Relaxed structures: CuGa2 with Ni on 1 of 7 Cu sites and Sb on 3 of 14 Ga sites

The cell and atoms relaxed within their starting symmetry. The learned potential PET-MAD chose the sites of any additives.

The crystal (Cu6Ga11NiSb3), relaxed in r2SCAN:
21
Lattice="6.4299 -0.0869 0.134 1.1904 7.0634 -0.2252 2.6974 1.8699 7.7878" pbc="T T T"
Ga 4.385 1.705 0.507
Ni 5.161 6.459 0.814
Ga 6.913 4.766 0.895
Ga 1.935 0.805 1.63
Ga 4.537 3.832 1.812
Cu 2.438 5.438 2.384
Ga 7.041 7.205 2.423
Ga 1.946 3.038 2.822
Ga 4.59 6.423 3.271
Cu 6.474 4.645 3.393
Ga 5.947 2.221 4.112
Cu 3.904 4.23 4.185
Ga 8.308 5.796 4.852
Sb 3.315 1.643 4.988
Cu 7.644 3.26 5.659
Ga 5.837 4.922 5.786
Ga 8.399 7.897 6.196
Cu 5.322 2.527 6.826
Sb 3.287 4.471 6.961
Sb 5.849 7.077 7.495
Cu 9.072 1.887 7.876
